Relaxed structures: Pnma IrSi(011) on P63/mmc Ti3Al(10-10)

2 cells of IrSi(011) on 3 of Ti3Al(10-10), with [100] along [1-210]; the film is strained by +3.8% and −1.5% in the plane and −1.5% along its normal. The learned potential PET-MAD placed the film on the substrate, for up to three pairs of terminations. DFT then relaxed up to 6 Å on each side of the interface, with the rest of the substrate held and the rest of the film rigid, and the same atoms of each slab alone.

The interface (18 Al, 32 Ir, 32 Si and 54 Ti atoms), relaxed in r2SCAN+rVV10:
136
Lattice="0 5.7405 0 -13.8713 0 0 0 0 38.4" pbc="T T F"
Ti -10.407 1.369 7.03
Ti -5.784 1.369 7.03
Ti -1.16 1.369 7.03
Ti -10.407 4.375 7.027
Ti -5.783 4.375 7.027
Ti -1.16 4.375 7.027
Al -12.718 2.872 7.688
Al -8.095 2.872 7.688
Al -3.471 2.872 7.688
Ti -12.717 0.001 7.813
Ti -8.093 0.001 7.813
Ti -3.469 0.001 7.813
Ti -10.405 2.871 9.329
Ti -5.781 2.871 9.329
Ti -1.157 2.871 9.329
Al -10.407 0.002 9.422
Al -5.783 0.002 9.422
Al -1.159 0.002 9.422
Ti -12.717 1.414 10.186
Ti -8.093 1.414 10.186
Ti -3.469 1.414 10.186
Ti -12.718 4.33 10.186
Ti -8.094 4.33 10.186
Ti -3.47 4.33 10.186
Ti -10.403 1.405 11.884
Ti -5.78 1.405 11.884
Ti -1.156 1.405 11.884
Ti -10.403 4.335 11.884
Ti -5.78 4.335 11.884
Ti -1.156 4.335 11.884
Al -12.715 0 12.695
Al -8.092 0 12.695
Al -3.468 0 12.695
Ti -12.715 2.87 12.73
Ti -8.092 2.87 12.73
Ti -3.468 2.87 12.73
Ti -10.403 0 14.318
Ti -5.78 0 14.318
Ti -1.156 0 14.318
Al -10.403 2.87 14.353
Al -5.78 2.87 14.353
Al -1.156 2.87 14.353
Ti -12.715 1.465 15.164
Ti -8.092 1.465 15.164
Ti -3.468 1.465 15.164
Ti -12.715 4.276 15.164
Ti -8.092 4.276 15.164
Ti -3.468 4.276 15.164
Ti -5.777 1.412 16.841
Ti -1.176 1.431 16.802
Ti -10.396 1.458 16.785
Ti -1.173 4.211 16.838
Ti -5.762 4.196 16.893
Ti -10.388 4.255 16.906
Ti -12.69 0.049 17.602
Ti -8.052 0.018 17.665
Al -8.104 2.816 17.659
Al -12.712 2.851 17.669
Ti -3.523 5.68 17.726
Al -3.453 2.773 17.752
Al -1.171 5.688 19.025
Al -10.401 0.059 19.166
Ti -5.777 2.793 19.362
Al -5.782 5.659 19.363
Ti -10.413 2.757 19.515
Ti -1.155 2.814 19.454
Ti -8.294 4.31 19.877
Ti -12.58 4.397 19.91
Ti -8.091 1.396 20.141
Ti -12.695 1.474 20.182
Ti -3.461 4.179 20.177
Ti -3.388 1.249 20.394
Ir -1.06 0.173 21.336
Si -10.345 4.532 21.539
Si -6.789 3.693 21.606
Si -0.077 3.657 21.729
Ir -5.141 5.59 22.05
Ir -11.797 2.647 22.342
Ir -8.947 2.642 22.29
Ir -4.828 2.754 22.283
Ir -2.019 2.602 22.445
Ir -12.372 5.509 22.4
Ir -8.261 5.478 22.496
Si -2.683 4.793 22.594
Si -6.785 1.556 23.101
Si -10.328 0.834 23.194
Si -13.815 1.52 23.202
Si -3.564 1.047 23.325
Si -4.849 4.44 24.23
Si -8.178 3.69 24.312
Si -11.653 4.424 24.367
Si -1.206 3.62 24.456
Ir -10.208 2.606 25.021
Ir -3.292 2.571 25.114
Ir -2.787 5.405 25.136
Ir -13.717 5.518 25.096
Ir -6.772 5.498 25.107
Ir -6.198 2.611 25.199
Ir -9.672 5.482 25.312
Ir -13.127 2.636 25.386
Si -8.205 1.586 26.044
Si -11.678 0.806 26.061
Si -4.785 0.765 26.064
Si -1.301 1.503 26.065
Si -9.537 3.663 27.125
Si -2.602 3.663 27.125
Si -13.006 4.42 27.128
Si -6.07 4.42 27.128
Ir -11.534 2.598 27.884
Ir -4.598 2.598 27.884
Ir -8.07 5.486 27.88
Ir -1.135 5.486 27.88
Ir -7.544 2.632 28.066
Ir -0.608 2.632 28.066
Ir -11.015 5.45 28.068
Ir -4.08 5.45 28.068
Si -13.031 0.796 28.831
Si -6.096 0.796 28.831
Si -9.563 1.549 28.834
Si -2.627 1.549 28.834
Si -10.868 3.705 30.028
Si -3.933 3.705 30.028
Si -7.403 4.382 30.028
Si -0.467 4.382 30.028
Ir -12.889 2.516 30.558
Ir -5.953 2.516 30.558
Ir -9.422 5.57 30.56
Ir -2.486 5.57 30.56
Ir -8.852 2.6 30.802
Ir -1.917 2.6 30.802
Ir -12.321 5.485 30.796
Ir -5.386 5.485 30.796
Si -7.415 0.755 31.459
Si -0.479 0.755 31.459
Si -10.884 1.592 31.46
Si -3.949 1.592 31.46

The strained slab of Pnma IrSi(011) alone (32 Ir and 32 Si atoms), relaxed in r2SCAN+rVV10:
64
Lattice="0 5.7405 0 -13.8713 0 0 0 0 23.04" pbc="T T F"
Si -13.766 3.658 6.647
Si -6.83 3.658 6.647
Si -10.298 4.453 6.647
Si -3.362 4.453 6.647
Ir -8.846 2.61 7.257
Ir -1.91 2.61 7.257
Ir -12.314 5.502 7.257
Ir -5.378 5.502 7.257
Ir -11.772 2.714 7.576
Ir -4.836 2.714 7.577
Ir -8.304 5.398 7.576
Ir -1.368 5.398 7.576
Si -10.321 0.858 8.06
Si -3.386 0.858 8.06
Si -13.789 1.513 8.061
Si -6.854 1.513 8.061
Si -8.218 3.656 9.262
Si -1.282 3.656 9.262
Si -11.686 4.456 9.262
Si -4.75 4.456 9.262
Ir -10.235 2.603 10.072
Ir -3.299 2.603 10.072
Ir -13.703 5.509 10.071
Ir -6.767 5.509 10.071
Ir -13.171 2.636 10.209
Ir -6.235 2.636 10.209
Ir -9.703 5.476 10.208
Ir -2.767 5.476 10.208
Si -11.704 0.813 10.968
Si -4.769 0.813 10.968
Si -8.237 1.559 10.967
Si -1.301 1.559 10.967
Si -9.465 3.678 12.03
Si -2.529 3.678 12.03
Si -12.933 4.435 12.032
Si -5.998 4.435 12.032
Ir -11.461 2.613 12.789
Ir -4.526 2.613 12.789
Ir -7.998 5.501 12.785
Ir -1.062 5.501 12.785
Ir -7.471 2.647 12.97
Ir -0.536 2.647 12.97
Ir -10.943 5.465 12.972
Ir -4.007 5.465 12.972
Si -12.959 0.81 13.735
Si -6.023 0.81 13.735
Si -9.49 1.564 13.738
Si -2.554 1.564 13.738
Si -10.796 3.72 14.932
Si -3.86 3.72 14.932
Si -7.331 4.396 14.933
Si -0.395 4.396 14.933
Ir -12.816 2.531 15.463
Ir -5.881 2.531 15.463
Ir -9.349 5.585 15.465
Ir -2.414 5.585 15.465
Ir -8.78 2.615 15.706
Ir -1.844 2.615 15.706
Ir -12.249 5.499 15.7
Ir -5.313 5.499 15.7
Si -7.343 0.77 16.364
Si -0.407 0.77 16.364
Si -10.812 1.607 16.364
Si -3.877 1.607 16.364

The interface (18 Al, 32 Ir, 32 Si and 54 Ti atoms), relaxed in r2SCAN+rVV10:
136
Lattice="0 5.7405 0 -13.8713 0 0 0 0 38.4" pbc="T T F"
Ti -10.404 0.005 7.008
Ti -5.781 0.005 7.008
Ti -1.157 0.005 7.008
Al -10.405 2.874 7.046
Al -5.782 2.874 7.046
Al -1.158 2.874 7.046
Ti -12.717 1.465 7.861
Ti -8.093 1.465 7.861
Ti -3.47 1.465 7.861
Ti -12.71 4.28 7.861
Ti -8.086 4.28 7.861
Ti -3.463 4.28 7.861
Ti -10.406 1.438 9.497
Ti -5.782 1.438 9.497
Ti -1.159 1.438 9.497
Ti -10.403 4.302 9.498
Ti -5.779 4.302 9.498
Ti -1.155 4.302 9.498
Al -12.72 2.872 10.33
Al -8.096 2.872 10.33
Al -3.472 2.872 10.33
Ti -12.715 0.003 10.355
Ti -8.092 0.003 10.355
Ti -3.468 0.003 10.355
Ti -10.403 2.87 11.94
Ti -5.78 2.87 11.94
Ti -1.156 2.87 11.94
Al -10.403 0 11.975
Al -5.78 0 11.975
Al -1.156 0 11.975
Ti -12.715 1.405 12.786
Ti -8.092 1.405 12.786
Ti -3.468 1.405 12.786
Ti -12.715 4.335 12.786
Ti -8.092 4.335 12.786
Ti -3.468 4.335 12.786
Ti -10.403 1.405 14.478
Ti -5.78 1.405 14.478
Ti -1.156 1.405 14.478
Ti -10.403 4.335 14.478
Ti -5.78 4.335 14.478
Ti -1.156 4.335 14.478
Al -12.715 0 15.289
Al -8.092 0 15.289
Al -3.468 0 15.289
Ti -12.715 2.87 15.324
Ti -8.092 2.87 15.324
Ti -3.468 2.87 15.324
Ti -5.788 0.033 16.925
Al -5.76 2.917 16.917
Ti -10.399 0.005 17.024
Al -10.371 2.871 16.976
Al -1.208 2.855 16.987
Ti -1.151 5.721 17.005
Ti -12.722 1.523 17.645
Ti -3.476 1.419 17.678
Ti -8.078 1.502 17.667
Ti -12.723 4.081 17.721
Ti -8.064 4.241 17.741
Ti -3.481 4.269 17.755
Ti -5.772 1.616 19.287
Ti -10.465 1.512 19.509
Ti -1.105 1.462 19.517
Ti -12.71 5.575 19.525
Ti -1.141 4.227 19.627
Ti -10.405 4.258 19.622
Ti -5.794 4.504 19.569
Ti -8.042 0.139 19.972
Al -3.514 2.897 20.006
Al -8.034 2.957 20.062
Ti -3.451 0.067 20.187
Al -12.715 2.9 20.192
Si -5.733 0.612 21.608
Si -12.652 0.869 21.69
Si -9.235 1.549 21.746
Si -2.259 1.667 21.76
Ir -10.648 5.392 21.903
Ir -0.831 5.533 22.044
Ir -7.155 2.458 22.366
Ir -11.232 2.628 22.378
Ir -4.36 2.578 22.351
Ir -0.243 2.701 22.362
Ir -7.807 5.298 22.436
Ir -3.777 5.486 22.716
Si -2.251 3.71 23.248
Si -12.604 4.506 23.176
Si -9.208 3.577 23.285
Si -5.791 4.336 23.285
Si -0.235 0.787 24.274
Si -7.183 0.803 24.364
Si -10.645 1.488 24.392
Si -3.676 1.547 24.399
Ir -12.656 2.632 25.046
Ir -5.733 2.601 25.076
Ir -9.209 5.408 25.082
Ir -2.221 5.481 25.131
Ir -1.725 2.612 25.344
Ir -8.678 2.548 25.443
Ir -12.144 5.489 25.356
Ir -5.203 5.48 25.399
Si -10.709 3.656 26.09
Si -3.733 3.656 26.098
Si -7.22 4.382 26.099
Si -0.275 4.423 26.09
Si -8.525 0.78 27.158
Si -1.589 0.78 27.158
Si -11.994 1.537 27.16
Si -5.058 1.537 27.16
Ir -7.058 2.603 27.913
Ir -0.123 2.603 27.913
Ir -10.522 5.455 27.916
Ir -3.586 5.455 27.916
Ir -10.003 2.567 28.1
Ir -3.068 2.567 28.1
Ir -13.467 5.489 28.098
Ir -6.532 5.489 28.098
Si -12.019 3.653 28.863
Si -5.083 3.653 28.863
Si -8.55 4.407 28.866
Si -1.615 4.407 28.866
Si -9.856 0.822 30.06
Si -2.92 0.822 30.06
Si -13.326 1.499 30.061
Si -6.391 1.499 30.061
Ir -8.409 2.687 30.592
Ir -1.474 2.687 30.592
Ir -11.877 5.373 30.59
Ir -4.941 5.373 30.59
Ir -11.309 2.602 30.828
Ir -4.374 2.602 30.828
Ir -7.84 5.458 30.834
Ir -0.904 5.458 30.834
Si -13.339 3.613 31.491
Si -6.403 3.613 31.491
Si -9.872 4.45 31.492
Si -2.937 4.45 31.492
